Relaxed point defects in Ti2Ga2O7 (P2/m)

Each is one defect in a periodic cell, named by the atoms that it adds and removes. Nearby atoms may have rearranged, and its site needn't be the most stable one. Unless it was free, the lattice is the bulk crystal's, which may come from another functional.

Ti in place of one O atom (Ga24O83Ti25, charge +6), loosely relaxed in r2SCAN:
132
Lattice="0 8.9558 0 -0.1373 0 10.3735 15.378 0 0.1974" pbc="T T T"
O 3.795 2.949 0.15
Ti 0.076 2.981 0.056
Ti 0.085 5.937 0.073
O 9.203 1.478 0.247
O 9.206 4.495 0.249
O 3.783 5.973 0.175
O 1.387 1.376 0.274
O 1.378 7.543 0.282
O 9.197 7.461 0.289
O 3.736 8.933 0.255
Ti 15.214 8.934 0.339
O 1.295 4.46 0.429
Ga 5.712 2.966 0.891
Ga 5.692 0.02 0.964
Ga 5.705 5.94 0.997
Ga 3.023 4.463 1.293
Ga 3.022 1.49 1.36
Ga 3.018 7.43 1.375
O 7.418 2.978 1.773
Ga 11.659 2.97 1.914
O 7.413 5.971 1.872
Ga 11.638 5.962 1.921
Ga 11.636 8.945 1.93
O 7.408 8.952 1.861
Ti 8.636 1.502 2.009
Ti 8.644 4.463 2.009
O 4.951 1.492 2.075
O 14.884 2.946 2.121
O 4.934 4.458 2.064
O 14.891 5.976 2.126
O 4.943 7.455 2.108
Ti 8.644 7.466 2.059
O 14.865 8.94 2.158
O 9.893 2.985 2.413
O 12.527 1.479 2.529
O 2.65 2.954 2.516
O 12.546 4.469 2.488
O 2.646 5.97 2.533
O 9.882 5.969 2.483
O 12.523 7.45 2.531
O 9.879 8.951 2.487
O 2.657 8.937 2.558
Ti 14.342 4.451 3.273
Ti 14.316 1.496 3.362
Ti 14.303 7.419 3.361
Ga 4.963 1.5 3.932
O 0.812 4.428 3.94
Ga 4.963 4.49 3.933
O 0.81 1.494 3.958
O 8.165 1.595 4.022
O 8.155 4.384 4.018
O 0.819 7.42 3.957
Ga 4.994 7.478 3.96
O 8.073 7.471 4.205
Ti 1.872 8.934 4.202
Ti 2.065 2.952 4.301
Ti 1.931 5.848 4.269
O 13.869 2.986 4.438
O 13.878 5.935 4.441
O 5.818 2.994 4.53
O 13.866 8.938 4.454
O 5.864 0.021 4.564
O 5.844 5.977 4.559
O 3.26 4.468 4.665
O 3.334 1.412 4.865
Ti 7.779 0.192 5.01
Ti 7.764 5.794 4.999
O 3.421 7.672 4.991
Ti 7.591 2.998 5.378
O 12.062 1.485 5.989
O 9.472 2.99 6.012
O 12.078 4.469 5.994
O 9.446 5.974 5.999
O 12.062 7.438 5.986
O 9.447 8.947 6.015
O 1.487 2.972 6.2
O 1.486 5.945 6.196
O 1.578 8.928 6.216
O 7.21 1.458 6.369
Ti 13.306 3.007 6.411
O 7.196 4.536 6.362
Ti 13.309 5.917 6.41
Ti 13.2 8.941 6.369
Ga 10.319 1.495 6.604
Ga 10.327 4.481 6.603
Ga 10.321 7.456 6.592
O 14.529 1.461 6.68
O 14.55 4.46 6.737
O 14.524 7.463 6.681
Ti 3.659 8.827 6.67
Ti 0.814 1.53 7.225
Ti 0.8 7.369 7.242
Ti 1 4.448 7.372
O 5.282 8.705 7.45
O 5.398 2.963 7.93
O 2.919 1.284 7.982
O 5.346 5.977 7.955
O 2.861 7.576 8.008
O 2.82 4.433 8.123
O 12.765 2.968 8.181
O 12.771 5.967 8.184
O 12.762 8.939 8.179
Ti 6.726 1.589 8.366
Ti 6.578 4.535 8.35
O 10.378 1.478 8.46
O 0.542 2.924 8.506
O 10.386 4.487 8.457
O 0.545 5.977 8.511
O 7.807 6.051 8.545
Ti 6.548 7.465 8.519
O 10.367 7.463 8.457
O 0.557 8.939 8.509
O 7.774 8.904 8.543
Ga 3.685 2.871 8.645
O 7.867 2.994 8.596
Ga 3.633 5.993 8.68
Ga 12.309 1.476 9.331
Ga 12.354 4.474 9.344
Ga 12.311 7.451 9.342
Ga 2.263 8.953 9.365
Ga 9.613 2.992 9.545
Ga 9.567 5.979 9.518
Ga 9.553 8.941 9.522
O 5.982 1.438 10.08
O 6.012 4.493 10.122
O 14.133 4.46 10.216
O 5.958 7.47 10.194
O 14.059 1.495 10.257
O 14.061 7.428 10.259
O 11.516 2.982 10.409
O 11.514 5.961 10.418
O 11.508 8.944 10.425

Ti in place of one O atom (Ga24O83Ti25, charge +3, atomic moments summing to 0.9 μB), loosely relaxed in r2SCAN:
132
Lattice="0 8.9558 0 -0.1373 0 10.3735 15.378 0 0.1974" pbc="T T T"
O 3.787 0.001 0.112
Ti 0.006 2.982 0.067
O 3.745 2.967 0.072
Ti 0.007 5.963 0.067
O 3.746 5.99 0.073
Ti 0.004 8.95 0.066
O 1.223 1.495 0.404
O 9.227 1.49 0.382
O 1.226 4.479 0.433
O 9.269 4.478 0.402
O 1.223 7.464 0.404
O 9.228 7.466 0.382
Ga 5.693 2.989 0.905
Ga 5.693 5.969 0.904
Ga 5.716 0 0.957
Ga 2.976 1.496 1.177
Ga 2.964 4.478 1.234
Ga 2.976 7.461 1.178
O 7.379 0 1.883
O 7.375 2.988 1.861
O 7.375 5.968 1.861
Ga 11.565 0 1.956
O 4.917 1.489 2.043
Ga 11.569 2.992 1.97
O 4.883 4.478 2.015
Ga 11.568 5.964 1.97
O 4.917 7.468 2.043
O 14.755 0.002 2.115
O 14.735 2.991 2.106
Ti 8.575 4.479 2.148
O 14.735 5.968 2.106
Ti 8.59 1.496 2.162
Ti 8.589 7.462 2.161
O 2.589 0.001 2.367
O 2.621 2.957 2.429
O 2.621 6.001 2.429
O 9.836 0.001 2.574
O 12.431 1.492 2.561
O 9.833 2.975 2.58
O 12.44 4.478 2.573
O 9.832 5.982 2.58
O 12.431 7.465 2.562
Ti 14.243 1.494 3.31
Ti 14.283 4.472 3.319
Ti 14.244 7.449 3.309
O 0.729 1.533 3.822
O 0.73 7.425 3.822
Ga 4.94 1.507 3.878
O 0.764 4.479 3.857
Ga 4.929 4.478 3.881
Ga 4.942 7.449 3.878
Ti 1.758 0.001 3.991
O 7.979 1.461 4.127
O 8.055 4.478 4.123
O 7.981 7.496 4.128
Ti 1.965 3.016 4.184
Ti 1.967 5.944 4.186
O 13.835 0 4.459
O 5.758 2.992 4.53
O 13.831 2.987 4.461
O 5.76 5.964 4.528
O 13.832 5.968 4.462
O 3.212 4.479 4.581
O 3.226 1.43 4.678
O 3.227 7.526 4.678
O 5.539 0 4.784
Ti 7.611 2.977 5.27
Ti 7.615 5.951 5.266
Ti 7.628 8.944 5.338
O 12.064 1.491 6.025
O 9.46 2.978 6.024
O 12.061 4.477 6.032
O 9.46 5.977 6.024
O 12.064 7.463 6.024
O 9.456 8.954 6.048
O 1.52 0 6.075
O 1.434 2.977 6.122
O 1.434 5.981 6.122
Ti 3.422 0.001 6.181
Ti 13.296 2.993 6.422
O 7.154 4.479 6.442
Ti 13.297 5.961 6.423
Ti 13.287 8.955 6.416
O 7.127 1.49 6.485
O 7.122 7.47 6.485
Ga 10.308 4.477 6.647
Ga 10.325 1.496 6.655
O 14.543 1.485 6.735
O 14.529 4.477 6.747
Ga 10.326 7.457 6.655
O 14.542 7.471 6.736
Ti 0.995 4.477 7.193
Ti 0.876 1.531 7.375
Ti 0.878 7.425 7.376
O 2.972 1.381 7.79
O 2.972 7.576 7.794
O 5.404 2.975 7.991
O 2.838 4.478 7.98
O 5.404 5.981 7.991
O 12.72 0 8.195
O 12.722 2.977 8.197
O 12.722 5.978 8.197
Ti 6.564 4.478 8.348
Ti 6.79 1.595 8.431
Ti 6.79 7.362 8.429
O 0.551 0.001 8.482
O 10.353 1.489 8.518
O 0.596 2.967 8.502
O 10.374 4.478 8.515
O 0.597 5.989 8.503
O 10.353 7.467 8.518
Ga 3.636 2.939 8.563
Ga 3.636 6.017 8.564
Ga 4.231 -0.001 8.685
O 7.811 0.001 8.677
O 7.897 3.024 8.692
O 7.897 5.933 8.692
Ga 12.317 1.489 9.364
Ga 12.321 4.478 9.352
Ga 12.318 7.467 9.364
Ga 9.574 0 9.633
Ga 9.606 2.992 9.647
Ga 9.606 5.964 9.647
O 5.986 1.475 10.144
O 5.994 4.478 10.147
O 5.985 7.483 10.143
O 14.055 1.493 10.205
O 14.066 4.479 10.186
O 14.055 7.464 10.206
O 11.493 0 10.46
O 11.501 2.984 10.467
O 11.501 5.972 10.467

Ti in place of one O atom (Ga24O83Ti25, charge +5, atomic moments summing to 0.9 μB), loosely relaxed in r2SCAN:
132
Lattice="0 8.9558 0 -0.1373 0 10.3735 15.378 0 0.1974" pbc="T T T"
Ti 0.071 2.985 0.052
Ti 0.082 5.946 0.06
O 3.798 2.959 0.158
O 9.204 4.486 0.244
O 3.79 5.968 0.176
O 1.366 1.386 0.281
O 9.219 1.478 0.255
O 1.36 7.537 0.29
O 9.205 7.452 0.295
O 3.74 8.939 0.262
Ti 15.212 8.941 0.326
O 1.291 4.463 0.418
Ga 5.709 2.966 0.895
Ga 5.683 0.018 0.965
Ga 5.701 5.94 0.994
Ga 3.02 4.464 1.287
Ga 3.009 1.496 1.355
Ga 3.013 7.432 1.364
O 7.418 2.975 1.778
Ga 11.665 2.974 1.909
O 7.413 5.965 1.873
Ga 11.642 5.957 1.918
O 7.409 8.949 1.865
Ga 11.637 8.945 1.927
Ti 8.64 1.5 2.007
Ti 8.649 4.457 2.005
O 4.947 1.488 2.082
O 14.884 2.951 2.123
O 4.94 4.457 2.074
O 14.882 5.976 2.123
O 4.94 7.456 2.102
Ti 8.644 7.46 2.058
O 14.852 8.942 2.153
O 9.897 2.983 2.419
O 12.524 1.479 2.524
O 2.631 2.965 2.501
O 12.548 4.469 2.491
O 2.63 5.962 2.508
O 9.883 5.961 2.482
O 12.516 7.45 2.527
O 2.61 8.944 2.521
O 9.878 8.946 2.489
Ti 14.368 4.458 3.28
Ti 14.325 1.498 3.362
Ti 14.308 7.42 3.355
Ga 4.958 1.488 3.933
O 0.817 4.453 3.944
Ga 4.97 4.481 3.94
O 0.798 7.415 3.948
Ga 4.972 7.461 3.947
O 0.801 1.501 3.954
O 8.155 1.582 4.02
O 8.158 4.378 4.017
O 8.064 7.465 4.209
Ti 1.877 8.919 4.186
Ti 2.042 2.963 4.285
Ti 1.986 5.891 4.271
O 13.872 2.988 4.441
O 13.874 5.938 4.442
O 5.822 2.979 4.532
O 13.866 8.94 4.452
O 5.846 5.975 4.56
O 5.821 8.955 4.618
O 3.269 4.466 4.657
O 3.316 1.406 4.813
O 3.339 7.577 4.844
Ti 7.768 0.18 5.013
Ti 7.764 5.786 5.002
Ti 7.598 2.993 5.386
O 12.072 1.483 5.99
O 9.486 2.985 6
O 12.09 4.471 5.994
O 9.454 5.971 5.994
O 12.073 7.44 5.989
O 9.448 8.94 6.01
O 1.502 2.978 6.199
O 1.501 5.946 6.2
O 1.61 8.937 6.217
O 7.22 1.452 6.361
Ti 13.318 3.002 6.405
O 7.199 4.53 6.36
Ti 13.331 5.926 6.409
Ti 13.227 8.94 6.373
Ga 10.33 1.487 6.6
Ga 10.342 4.478 6.598
Ga 10.334 7.452 6.59
O 14.543 1.461 6.683
O 14.556 4.462 6.728
O 14.544 7.468 6.684
Ti 3.704 8.896 6.667
Ti 0.843 1.537 7.238
Ti 0.845 7.377 7.246
Ti 1.003 4.456 7.37
O 5.378 8.804 7.608
O 5.379 2.963 7.935
O 5.352 5.982 7.959
O 2.866 1.324 8.051
O 2.816 4.451 8.132
O 2.832 7.579 8.071
O 12.765 2.97 8.178
O 12.771 5.964 8.182
O 12.761 8.939 8.181
Ti 6.663 1.528 8.357
Ti 6.601 4.518 8.364
O 10.38 1.475 8.455
O 0.528 2.938 8.506
O 10.382 4.481 8.451
O 0.528 5.976 8.509
O 7.819 6.035 8.539
Ti 6.534 7.481 8.522
O 10.372 7.457 8.454
O 0.535 8.943 8.509
O 7.845 2.966 8.59
O 7.81 8.905 8.575
Ga 3.67 2.886 8.653
Ga 3.636 6.016 8.677
Ga 12.308 1.477 9.328
Ga 12.355 4.472 9.343
Ga 12.311 7.448 9.337
Ga 2.278 8.951 9.349
Ga 9.591 2.983 9.521
Ga 9.557 5.973 9.507
Ga 9.551 8.938 9.52
O 5.984 1.44 10.099
O 6.022 4.49 10.134
O 14.123 4.462 10.218
O 5.972 7.469 10.213
O 14.049 1.498 10.255
O 14.053 7.43 10.255
O 11.511 2.982 10.405
O 11.509 5.957 10.415
O 11.501 8.942 10.422

Ti in place of one Ga atom (Ga23O84Ti25, charge +1), loosely relaxed in r2SCAN:
132
Lattice="0 8.9558 0 -0.1373 0 10.3735 15.378 0 0.1974" pbc="T T T"
O 3.759 2.989 0.109
Ti 0.051 5.972 0.051
O 3.759 5.969 0.106
O 3.759 8.953 0.11
Ti 15.302 3.025 0.202
Ti 15.298 8.922 0.205
O 1.232 1.491 0.36
O 9.247 1.493 0.39
O 1.219 4.478 0.37
O 9.249 4.477 0.39
O 1.218 7.462 0.37
O 9.249 7.462 0.389
Ga 5.7 0.004 0.934
Ga 5.694 2.98 0.932
Ga 5.703 5.97 0.925
Ga 2.967 4.485 1.218
Ga 2.968 7.453 1.215
Ti 2.842 1.492 1.275
Ga 11.594 0.001 1.945
O 7.388 2.986 1.876
Ga 11.594 2.982 1.943
O 7.387 5.97 1.877
Ga 11.594 5.97 1.939
O 7.39 8.953 1.877
O 4.879 4.477 2.048
O 4.879 7.464 2.048
O 14.775 0.005 2.088
O 4.903 1.492 2.058
O 14.776 2.981 2.088
O 14.775 5.971 2.092
Ti 8.599 1.492 2.169
Ti 8.6 4.477 2.17
Ti 8.602 7.463 2.17
O 2.541 0.014 2.382
O 2.542 2.97 2.383
O 2.534 5.97 2.381
O 12.47 1.492 2.533
O 12.468 4.477 2.529
O 12.469 7.463 2.53
O 9.863 0 2.566
O 9.863 2.985 2.566
O 9.865 5.97 2.565
Ti 14.321 1.488 3.306
Ti 14.306 4.47 3.305
Ti 14.308 7.458 3.308
O 0.75 1.492 3.864
Ga 4.936 1.493 3.917
O 0.745 4.466 3.854
Ga 4.932 4.476 3.912
O 0.747 7.473 3.855
Ga 4.932 7.463 3.913
O 8.075 1.493 4.115
O 8.076 4.478 4.115
O 8.076 7.462 4.115
Ti 1.95 5.953 4.157
Ti 1.934 2.977 4.299
Ti 1.934 8.936 4.301
O 13.831 2.986 4.437
O 13.837 5.969 4.438
O 13.831 8.954 4.436
O 5.773 2.987 4.537
O 5.771 5.97 4.53
O 5.773 8.953 4.536
O 3.2 1.494 4.565
O 3.197 4.473 4.553
O 3.196 7.468 4.552
Ti 7.625 -0.001 5.28
Ti 7.626 2.985 5.279
Ti 7.625 5.97 5.28
O 9.477 -0.001 6.023
O 12.053 1.491 6.007
O 9.477 2.984 6.024
O 12.054 4.477 6.006
O 9.476 5.969 6.024
O 12.053 7.46 6.007
O 1.423 0.002 6.131
O 1.423 2.981 6.13
O 1.419 5.97 6.126
Ti 13.29 0 6.394
O 7.175 1.492 6.443
Ti 13.291 2.983 6.395
O 7.174 4.478 6.444
Ti 13.287 5.969 6.396
O 7.174 7.462 6.443
Ga 10.316 1.491 6.647
Ga 10.317 4.477 6.647
Ga 10.315 7.463 6.647
O 14.514 1.491 6.711
O 14.514 4.475 6.707
O 14.514 7.464 6.707
Ti 0.92 4.498 7.281
Ti 0.919 7.443 7.284
Ti 0.895 1.492 7.359
O 2.777 1.492 8.029
O 5.386 2.985 7.988
O 2.778 4.476 8.029
O 5.387 5.97 7.987
O 2.777 7.464 8.029
O 5.385 8.955 7.987
O 12.714 2.984 8.178
O 12.718 5.97 8.179
O 12.714 8.954 8.178
Ti 6.647 1.492 8.388
Ti 6.649 4.477 8.388
Ti 6.647 7.464 8.387
O 0.471 0 8.481
O 10.354 1.492 8.509
O 0.47 2.983 8.481
O 10.359 4.477 8.509
O 0.477 5.969 8.472
O 10.355 7.462 8.509
Ga 3.656 0 8.61
Ga 3.656 2.984 8.61
Ga 3.657 5.97 8.601
O 7.858 2.986 8.682
O 7.856 5.97 8.686
O 7.856 8.954 8.682
Ga 12.278 1.49 9.33
Ga 12.284 4.478 9.33
Ga 12.28 7.462 9.331
Ga 9.542 -0.001 9.629
Ga 9.547 2.986 9.63
Ga 9.546 5.968 9.63
O 5.999 1.492 10.167
O 14.02 1.492 10.203
O 5.993 4.474 10.168
O 14.023 4.475 10.205
O 5.993 7.466 10.168
O 14.023 7.465 10.205
O 11.491 2.985 10.441
O 11.493 5.969 10.439
O 11.49 8.954 10.442
